Relaxed structures from a DFT study of SiMe3(NEt2) adsorbed on bare θ-TaN(0001), ending in Ta

They can include metastable forms and reference structures, such as a clean host or a free molecule. Learned potentials proposed many of the starting structures, and made any amorphous part.

A slab (C7H19N37SiTa48), relaxed in rev-vdW-DF2 with the first 36 atoms held:
112
Lattice="10.1844 0 0 -5.0922 8.8199 0 0 0 30.102" pbc="T T F"
Ta 0 0 5.017
Ta 5.092 0 5.017
Ta 2.546 1.47 5.017
Ta 7.638 1.47 5.017
Ta 0 2.94 5.017
Ta 5.092 2.94 5.017
Ta -2.546 4.41 5.017
Ta 2.546 4.41 5.017
Ta 0 5.88 5.017
Ta 5.092 5.88 5.017
Ta -2.546 7.35 5.017
Ta 2.546 7.35 5.017
N 3.394 0 6.462
N 8.487 0 6.462
N 0.849 1.47 6.462
N 5.941 1.47 6.462
N -1.698 2.94 6.462
N 3.395 2.94 6.462
N 0.849 4.41 6.462
N 5.941 4.41 6.462
N -1.698 5.88 6.462
N 3.394 5.88 6.462
N -4.243 7.35 6.462
N 0.849 7.35 6.462
Ta 0 0 7.907
Ta 5.092 0 7.907
Ta 2.546 1.47 7.907
Ta 7.638 1.47 7.907
Ta 0 2.94 7.907
Ta 5.092 2.94 7.907
Ta -2.546 4.41 7.907
Ta 2.546 4.41 7.907
Ta 0 5.88 7.907
Ta 5.092 5.88 7.907
Ta -2.546 7.35 7.907
Ta 2.546 7.35 7.907
N 0.85 1.469 9.35
N 8.484 0.003 9.356
N 5.942 1.473 9.359
N 3.401 2.94 9.354
N 8.48 2.941 9.36
N 0.847 4.409 9.35
N 5.942 4.41 9.363
N -1.701 5.874 9.359
N 3.397 5.881 9.353
N 0.848 7.348 9.354
N 5.94 7.348 9.353
N -1.695 8.818 9.353
Ta 0 0.004 10.796
Ta 2.553 1.47 10.792
Ta 7.636 1.475 10.819
Ta -0.005 2.939 10.797
Ta 5.095 2.943 10.819
Ta 2.55 4.411 10.793
Ta 7.634 4.411 10.827
Ta -0.004 5.873 10.8
Ta 5.092 5.881 10.808
Ta -2.548 7.344 10.8
Ta 2.544 7.35 10.801
Ta 0.005 8.818 10.801
N 0.863 1.475 12.193
N 5.922 1.47 12.238
N 3.392 2.941 12.219
N -1.701 2.958 12.246
N 0.857 4.41 12.203
N -1.705 5.871 12.246
N 3.396 5.882 12.216
N 0.843 7.337 12.21
N -4.244 7.356 12.215
N -1.69 8.811 12.206
N 3.396 8.815 12.241
N 5.941 4.423 12.275
Ta 0.063 2.942 13.641
Ta 2.536 1.465 13.664
Ta 7.621 1.47 13.708
Ta 5.081 2.906 13.736
Ta 2.532 4.4 13.655
Ta 0.011 5.881 13.679
Ta 5.085 5.901 13.709
Ta 2.539 7.323 13.697
Ta -2.526 7.379 13.669
Ta -5.063 8.817 13.665
Ta -0.029 8.776 13.676
Ta 7.613 4.444 13.822
H -1.515 2.74 14.761
C 3.443 8.685 15.125
H 5.582 6.734 15.577
H 2.828 7.899 15.685
H 9.187 0.248 15.931
Si 6.627 2.78 15.998
H 3.997 3.118 15.964
H 4.751 5.112 16.026
N 7.492 4.433 16.203
H -0.788 3.524 16.428
H -0.777 5.285 16.378
C 5.4 5.932 16.366
C 4.83 2.847 16.654
C -1.314 4.413 16.805
C 6.745 5.508 16.918
H -2.777 6.398 16.928
H 4.602 1.83 17.007
H 4.826 6.487 17.126
H 6.939 0.673 17.268
H 8.441 1.625 17.401
C 7.346 1.687 17.384
H 4.786 3.547 17.506
H 6.609 5.201 17.971
H 6.996 2.088 18.35
C -1.189 4.459 18.329
H -0.13 4.293 18.578
H -1.471 5.435 18.747
H -1.775 3.68 18.834

A slab (C7H19N37SiTa48), relaxed in vdW-DF2 with the first 36 atoms held:
112
Lattice="10.427 0 0 -5.2135 9.03 0 0 0 30.819" pbc="T T F"
Ta 0 0 5.137
Ta 5.214 0 5.137
Ta 2.606 1.505 5.137
Ta 7.82 1.505 5.137
Ta 0 3.01 5.137
Ta 5.214 3.01 5.137
Ta -2.606 4.515 5.137
Ta 2.606 4.515 5.137
Ta 0 6.02 5.137
Ta 5.213 6.02 5.137
Ta -2.606 7.525 5.137
Ta 2.606 7.525 5.137
N 3.475 0 6.616
N 8.689 0 6.616
N 0.869 1.505 6.616
N 6.083 1.505 6.616
N -1.738 3.01 6.616
N 3.475 3.01 6.616
N 0.869 4.515 6.616
N 6.083 4.515 6.616
N -1.738 6.02 6.616
N 3.475 6.02 6.616
N -4.345 7.525 6.616
N 0.869 7.525 6.616
Ta 0 0 8.095
Ta 5.214 0 8.095
Ta 2.606 1.505 8.095
Ta 7.82 1.505 8.095
Ta 0 3.01 8.095
Ta 5.214 3.01 8.095
Ta -2.606 4.515 8.095
Ta 2.606 4.515 8.095
Ta 0 6.02 8.095
Ta 5.213 6.02 8.095
Ta -2.606 7.525 8.095
Ta 2.606 7.525 8.095
N 8.686 0.003 9.579
N 0.869 1.504 9.572
N 6.084 1.507 9.581
N 3.481 3.01 9.577
N 8.683 3.011 9.584
N 0.867 4.514 9.572
N 6.084 4.515 9.585
N -1.741 6.014 9.583
N 3.475 6.021 9.574
N 0.868 7.522 9.576
N 6.081 7.525 9.574
N -1.735 9.028 9.574
Ta -0.001 0.007 11.054
Ta 2.614 1.505 11.051
Ta 7.818 1.511 11.079
Ta -0.007 3.008 11.057
Ta 5.218 3.013 11.077
Ta 2.609 4.515 11.052
Ta 7.817 4.516 11.092
Ta -0.004 6.01 11.06
Ta 5.213 6.024 11.061
Ta -2.608 7.521 11.057
Ta 2.602 7.525 11.059
Ta 0.006 9.028 11.059
N 8.686 0.002 12.535
N 0.884 1.511 12.48
N 6.075 1.502 12.518
N 3.471 3.01 12.5
N 8.682 3.02 12.533
N 0.874 4.507 12.491
N -1.748 6.009 12.535
N 3.472 6.022 12.493
N -4.345 7.54 12.488
N 0.864 7.505 12.494
N -1.728 9.022 12.49
N 6.089 4.536 12.555
Ta 2.608 1.506 14
Ta 7.8 1.493 14.048
Ta 0.059 3.009 13.974
Ta 2.603 4.494 13.993
Ta 0.008 6.019 14.009
Ta 5.2 6.033 14.008
Ta 2.595 7.488 14.034
Ta -2.595 7.552 14
Ta -5.177 9.013 13.996
Ta -0.036 8.985 14.004
Ta 5.221 2.979 14.053
Ta 7.774 4.567 14.191
H -1.548 2.797 15.083
C 3.543 8.867 15.488
H 2.93 8.091 16.036
H 5.627 6.715 16.135
H 9.359 0.24 16.305
Si 6.618 2.964 16.525
N 7.633 4.55 16.721
H -0.941 3.508 16.877
H -0.802 5.252 16.897
H 4.095 3.53 16.977
C 5.616 6.204 17.114
H 4.844 5.448 17.152
C -1.381 4.41 17.293
H -2.714 6.558 17.362
C 4.929 3.042 17.477
C 7.017 5.717 17.476
H 7.005 0.718 17.574
H 8.525 1.616 17.666
C 7.443 1.705 17.735
H 4.641 2.002 17.656
H 5.341 7.002 17.813
H 5.101 3.52 18.449
H 6.999 5.458 18.539
H 7.19 2.02 18.753
C -1.209 4.379 18.829
H -0.181 4.07 19.038
H -1.875 3.668 19.317
H -1.353 5.359 19.286
